Relaxed structures: C2/m NbAs2(20-1) on Fm-3m LiH(100)

3 cells of NbAs2(20-1) on 9 of LiH(100), with [1-32] along [011]; the film is strained by +4.5% and −2.0% in the plane and −0.4% along its normal. The learned potential PET-MAD placed the film on the substrate, for up to three pairs of terminations. DFT then relaxed up to 6 Å on each side of the interface, with the rest of the substrate held and the rest of the film rigid, and the same atoms of each slab alone.

The interface (36 As, 81 H, 81 Li and 18 Nb atoms), relaxed in r2SCAN+rVV10:
216
Lattice="-8.4661 0 0 -2.822 -8.4661 0 0 0 44.8" pbc="T T F"
H -9.877 -7.054 7.204
H -7.055 -7.054 7.204
H -4.233 -7.054 7.204
H -7.055 -4.232 7.204
H -4.233 -4.232 7.204
H -1.411 -4.232 7.204
H -7.055 -1.41 7.204
H -4.233 -1.41 7.204
H -1.411 -1.41 7.204
Li -8.467 -5.646 7.267
Li -5.645 -5.646 7.267
Li -2.823 -5.646 7.267
Li -8.467 -2.823 7.267
Li -5.645 -2.823 7.267
Li -2.823 -2.823 7.267
Li -5.645 -0.001 7.267
Li -2.823 -0.001 7.267
Li -0.001 -0.001 7.267
Li -9.879 -7.054 9.187
Li -7.057 -7.054 9.187
Li -4.235 -7.054 9.187
H -8.465 -5.643 9.191
H -5.643 -5.643 9.191
H -2.821 -5.643 9.191
Li -7.057 -4.232 9.187
Li -4.235 -4.232 9.187
Li -1.413 -4.232 9.187
H -8.465 -2.821 9.191
H -5.643 -2.821 9.191
H -2.821 -2.821 9.191
Li -7.057 -1.41 9.187
Li -4.235 -1.41 9.187
Li -1.413 -1.41 9.187
H -8.465 0.001 9.191
H -5.643 0.001 9.191
H -2.821 0.001 9.191
H -9.877 -7.055 11.169
H -7.055 -7.055 11.169
H -4.233 -7.055 11.169
Li -8.466 -5.644 11.169
Li -5.644 -5.644 11.169
Li -2.822 -5.644 11.169
H -7.055 -4.233 11.169
H -4.233 -4.233 11.169
H -1.411 -4.233 11.169
Li -8.466 -2.822 11.169
Li -5.644 -2.822 11.169
Li -2.822 -2.822 11.169
H -7.055 -1.411 11.169
H -4.233 -1.411 11.169
H -1.411 -1.411 11.169
Li -5.644 0 11.169
Li -2.822 0 11.169
Li 0 0 11.169
Li -9.877 -7.055 13.164
Li -7.055 -7.055 13.164
Li -4.233 -7.055 13.164
H -8.466 -5.644 13.164
H -5.644 -5.644 13.164
H -2.822 -5.644 13.164
Li -7.055 -4.233 13.164
Li -4.233 -4.233 13.164
Li -1.411 -4.233 13.164
H -8.466 -2.822 13.164
H -5.644 -2.822 13.164
H -2.822 -2.822 13.164
Li -7.055 -1.411 13.164
Li -4.233 -1.411 13.164
Li -1.411 -1.411 13.164
H -5.644 0 13.164
H -2.822 0 13.164
H 0 0 13.164
H -9.877 -7.055 15.16
H -7.055 -7.055 15.16
H -4.233 -7.055 15.16
Li -8.466 -5.644 15.16
Li -5.644 -5.644 15.16
Li -2.822 -5.644 15.16
H -7.055 -4.233 15.16
H -4.233 -4.233 15.16
H -1.411 -4.233 15.16
Li -8.466 -2.822 15.16
Li -5.644 -2.822 15.16
Li -2.822 -2.822 15.16
H -7.055 -1.411 15.16
H -4.233 -1.411 15.16
H -1.411 -1.411 15.16
Li -5.644 0 15.16
Li -2.822 0 15.16
Li 0 0 15.16
Li -9.877 -7.055 17.155
Li -7.055 -7.055 17.155
Li -4.233 -7.055 17.155
H -8.466 -5.644 17.155
H -5.644 -5.644 17.155
H -2.822 -5.644 17.155
Li -7.055 -4.233 17.155
Li -4.233 -4.233 17.155
Li -1.411 -4.233 17.155
H -8.466 -2.822 17.155
H -5.644 -2.822 17.155
H -2.822 -2.822 17.155
Li -7.055 -1.411 17.155
Li -4.233 -1.411 17.155
Li -1.411 -1.411 17.155
H -5.644 0 17.155
H -2.822 0 17.155
H 0 0 17.155
Li -8.481 -8.455 19.136
Li -5.632 -8.455 19.138
H -9.879 -7.061 19.134
H -7.056 -7.063 19.13
H -4.236 -7.063 19.141
Li -8.463 -5.646 19.146
H -7.054 -4.226 19.135
H -4.235 -4.225 19.132
H -1.416 -4.224 19.134
Li -5.659 -2.831 19.134
Li -2.811 -2.83 19.133
H -7.052 -1.409 19.145
H -4.234 -1.413 19.119
H -1.42 -1.409 19.149
Li -5.645 -5.649 19.155
Li -2.83 -5.645 19.151
Li -8.469 -2.807 19.165
Li -0.004 -0.009 19.166
Li -4.239 -1.405 20.97
Li -9.885 -7.047 21.125
H -5.643 -5.65 21.11
H -8.469 -5.635 21.085
H -2.83 -5.644 21.098
Li -9.872 -4.238 21.12
Li -7.061 -4.241 21.124
Li -4.245 -4.225 21.144
H -8.475 -2.801 21.143
H -5.613 -0.029 21.149
Li -7.049 -7.085 21.157
Li -4.239 -7.057 21.16
H -5.614 -2.791 21.157
H -2.86 -2.789 21.164
Li -7.027 -1.409 21.193
Li -1.45 -1.395 21.208
H -2.861 -0.033 21.164
H -0.007 -0.013 21.163
H -9.881 -6.996 23.009
H -7.084 -7.04 23.036
Li -8.459 -5.606 23.049
H -7.082 -4.255 23.031
H -4.236 -4.228 23.024
H -4.215 -7.058 23.112
Li -2.821 -5.677 23.12
Li -5.653 -5.641 23.139
H -9.859 -4.23 23.05
H -6.961 -1.42 23.137
Li -11.249 -8.434 23.196
Li -2.752 -3.002 23.164
Li -8.478 -2.842 23.166
H -1.536 -1.422 23.212
Li -8.563 -8.287 23.27
Li -5.775 -3.004 23.251
Li -5.575 -8.277 23.398
H -4.023 -0.322 24.812
As -9.389 -8.396 25.849
As -2.723 -5.604 25.837
As -4.601 -2.812 25.754
As -6.234 -6.14 25.925
As -8.117 -3.342 26.036
As -1.493 -0.537 26.24
Nb -4.024 -0.244 26.648
Nb -8.704 -5.878 26.73
Nb -2.146 -3.093 26.743
Nb -2.575 -7.571 27.735
Nb -4.466 -4.774 27.704
Nb -6.332 -1.95 27.69
As -5.17 -7.313 28.223
As -6.997 -4.567 28.28
As -8.875 -1.782 28.299
As -8.51 -7.858 28.568
As -1.93 -5.016 28.595
As -3.828 -2.202 28.577
As -10.823 -7.397 30.447
As -4.233 -4.564 30.434
As -6.113 -1.746 30.432
As -5.711 -7.85 30.689
As -7.593 -5.028 30.689
As -1.008 -2.206 30.689
Nb -8.279 -7.616 31.281
Nb -1.694 -4.794 31.281
Nb -3.575 -1.972 31.281
Nb -4.02 -6.547 32.359
Nb -5.901 -3.725 32.359
Nb -7.783 -0.903 32.359
As -6.58 -6.322 32.952
As -8.461 -3.5 32.952
As -1.877 -0.678 32.952
As -9.923 -6.742 33.187
As -3.338 -3.92 33.187
As -5.219 -1.098 33.187
As -3.832 -6.338 35.038
As -5.714 -3.516 35.038
As -7.595 -0.694 35.038
As -7.163 -6.769 35.337
As -9.044 -3.947 35.337
As -2.46 -1.125 35.337
Nb -9.739 -6.54 35.904
Nb -3.154 -3.717 35.904
Nb -5.035 -0.895 35.904
Nb -3.594 -8.271 36.925
Nb -5.475 -5.449 36.925
Nb -7.356 -2.626 36.925
As -6.138 -7.971 37.513
As -8.019 -5.149 37.513
As -1.434 -2.327 37.513
As -3.007 -5.735 37.778
As -4.888 -2.913 37.778
As -6.77 -0.091 37.778

The strained slab of C2/m NbAs2(20-1) alone (36 As and 18 Nb atoms), relaxed in r2SCAN+rVV10:
54
Lattice="-8.4661 0 0 -2.822 -8.4661 0 0 0 25.6" pbc="T T F"
As -9.33 -8.401 6.795
As -2.745 -5.579 6.795
As -4.626 -2.756 6.795
As -6.214 -6.174 7.052
As -8.095 -3.352 7.054
As -1.511 -0.53 7.053
Nb -8.738 -5.865 7.683
Nb -2.153 -3.043 7.683
Nb -4.034 -0.221 7.683
Nb -2.595 -7.573 8.684
Nb -4.476 -4.751 8.684
Nb -6.357 -1.929 8.684
As -5.155 -7.358 9.242
As -7.036 -4.537 9.242
As -8.918 -1.714 9.242
As -8.531 -7.822 9.549
As -1.946 -5 9.55
As -3.828 -2.178 9.549
As -10.841 -7.362 11.413
As -4.256 -4.54 11.413
As -6.138 -1.718 11.413
As -5.735 -7.818 11.667
As -7.616 -4.996 11.667
As -1.031 -2.174 11.667
Nb -8.302 -7.584 12.259
Nb -1.718 -4.762 12.259
Nb -3.599 -1.94 12.259
Nb -4.043 -6.515 13.337
Nb -5.925 -3.693 13.337
Nb -7.806 -0.871 13.337
As -6.604 -6.29 13.93
As -8.485 -3.468 13.93
As -1.9 -0.646 13.93
As -9.946 -6.71 14.165
As -3.362 -3.888 14.165
As -5.243 -1.066 14.165
As -3.856 -6.306 16.017
As -5.737 -3.485 16.017
As -7.619 -0.662 16.017
As -7.187 -6.737 16.315
As -9.068 -3.915 16.315
As -2.483 -1.093 16.315
Nb -9.762 -6.508 16.882
Nb -3.178 -3.686 16.882
Nb -5.059 -0.864 16.882
Nb -3.617 -8.239 17.903
Nb -5.498 -5.417 17.903
Nb -7.38 -2.595 17.903
As -6.161 -7.939 18.491
As -8.043 -5.117 18.491
As -1.458 -2.295 18.491
As -3.03 -5.704 18.756
As -4.912 -2.881 18.756
As -6.793 -0.059 18.756
